Relaxed surfaces of Sr5LaO6 (C2/m)

Miller indices refer to the conventional cell with roughly a = 6.3 Å, b = 10.9 Å, c = 6.3 Å, beta = 109.5°. A slab's termination, or an adsorbate's site, needn't be the most stable one. Unless it was free, the lattice is the bulk crystal's, which may come from another functional.

A (10-1) slab (4 La, 24 O and 20 Sr atoms), relaxed in r2SCAN:
48
Lattice="7.2872 0 0 0 10.9337 0 0 0 23.4958" pbc="T T F"
Sr 1.85 1.814 7.733
Sr 5.456 1.812 7.713
Sr 1.822 5.467 7.712
Sr 1.85 9.119 7.733
Sr 5.456 9.122 7.713
La 5.471 5.467 7.834
O 3.635 0 8.017
O 3.714 3.715 8.018
O 7.206 3.749 8.018
O 3.714 7.219 8.018
O 7.206 7.185 8.018
O 0.018 0 8.103
O 5.459 5.467 10.271
La 0.001 0 10.43
Sr 3.651 0 10.422
O 1.783 1.777 10.401
O 5.517 1.77 10.443
Sr 0.009 3.643 10.438
Sr 3.643 3.621 10.44
Sr 0.009 7.291 10.438
Sr 3.643 7.313 10.44
O 1.783 9.157 10.401
O 5.517 9.163 10.443
O 1.835 5.467 10.55
O 7.286 0 12.946
Sr 1.825 1.824 13.058
Sr 5.478 1.846 13.056
O 0.05 3.69 13.095
O 3.604 3.696 13.052
La 1.832 5.467 13.066
Sr 5.47 5.467 13.074
O 0.05 7.244 13.095
O 3.604 7.237 13.052
Sr 1.825 9.11 13.058
Sr 5.478 9.088 13.056
O 3.662 0 13.225
O 1.816 5.467 15.392
O 1.914 1.718 15.478
O 5.407 1.752 15.478
O 5.486 5.467 15.479
O 1.914 9.216 15.478
O 5.407 9.181 15.478
La 3.649 0 15.662
Sr 0.011 0 15.783
Sr 3.665 3.655 15.782
Sr 7.27 3.652 15.763
Sr 3.665 7.279 15.782
Sr 7.27 7.281 15.763

A (131) slab (4 La, 24 O and 20 Sr atoms), relaxed in r2SCAN:
48
Lattice="8.1468 0 0 3.2533 9.7794 0 0 0 23.4943" pbc="T T F"
Sr 0.018 0.02 7.718
Sr 3.239 1.644 7.73
Sr 6.541 3.259 7.729
Sr 9.762 4.875 7.727
Sr 8.144 8.145 7.738
La 4.874 6.52 7.828
O 0.846 2.455 8.014
O 4.089 4.2 8.012
O 7.227 5.745 8.019
O 2.561 7.28 8.018
O 5.658 8.856 8.03
O 5.7 0.811 8.114
O 4.893 6.526 10.297
O 8.089 0.022 10.445
La 5.708 0.82 10.43
O 3.326 1.599 10.406
Sr 0.825 2.443 10.426
O 6.491 3.193 10.415
Sr 4.069 4.068 10.437
Sr 7.335 5.697 10.439
Sr 10.578 7.337 10.442
O 8.155 8.218 10.413
Sr 5.686 8.977 10.445
O 9.764 4.893 10.525
O 5.713 0.813 12.97
O 7.388 5.684 13.049
Sr 4.897 6.509 13.049
Sr 8.142 0.009 13.055
Sr 3.262 1.638 13.058
O 0.839 2.513 13.079
Sr 6.505 3.263 13.069
O 4.004 4.107 13.089
La 9.768 4.886 13.065
O 2.428 7.267 13.081
Sr 8.152 8.148 13.052
O 5.69 8.959 13.197
O 1.63 4.895 15.38
O 3.241 1.506 15.482
O 6.484 3.251 15.481
O 4.926 6.63 15.464
O 8.023 8.205 15.477
O 3.356 9.74 15.476
La 5.71 8.965 15.666
Sr 5.715 0.831 15.767
Sr 8.936 2.447 15.766
Sr 4.092 4.062 15.764
Sr 7.312 5.686 15.776
Sr 10.586 7.34 15.756

A (11-1) slab (3 La, 18 O and 15 Sr atoms), relaxed in r2SCAN with the first 14 atoms held:
36
Lattice="6.3129 0 0 2.1057 6.9764 0 0 0 29.632" pbc="T T F"
Sr 3.171 0.948 12.481
Sr 4.208 4.441 12.489
O 2.077 3.172 13.208
O 3.186 6.662 13.322
Sr 6.299 1.91 14.049
Sr 7.368 5.393 14.042
O 4.154 0.612 14.836
O 5.234 4.176 14.844
Sr 3.157 2.858 15.596
La 4.21 6.346 15.596
O 1.081 1.54 16.349
O 2.161 5.103 16.357
Sr 6.329 3.806 17.143
Sr 5.26 0.323 17.151
Sr 7.448 5.389 7.377
O 4.897 0.216 8.783
O 6.171 4.058 8.896
Sr 4.231 2.53 9.077
Sr 4.927 6.128 9.389
O 3.044 4.714 10.333
O 2.075 1.362 10.354
Sr 6.192 0.022 10.804
La 1.057 3.477 10.777
O 5.319 2.246 11.746
O 6.296 5.683 11.805
O 5.184 6.057 17.735
O 4.286 2.516 17.895
Sr 2.233 1.258 18.832
Sr 3.138 4.773 18.877
O 6.262 0.045 19.347
O 7.342 3.479 19.32
La 5.568 2.145 20.278
Sr 6.327 5.688 20.656
O 4.433 4.111 20.813
O 3.572 1.1 20.873
Sr 3.024 2.923 22.348
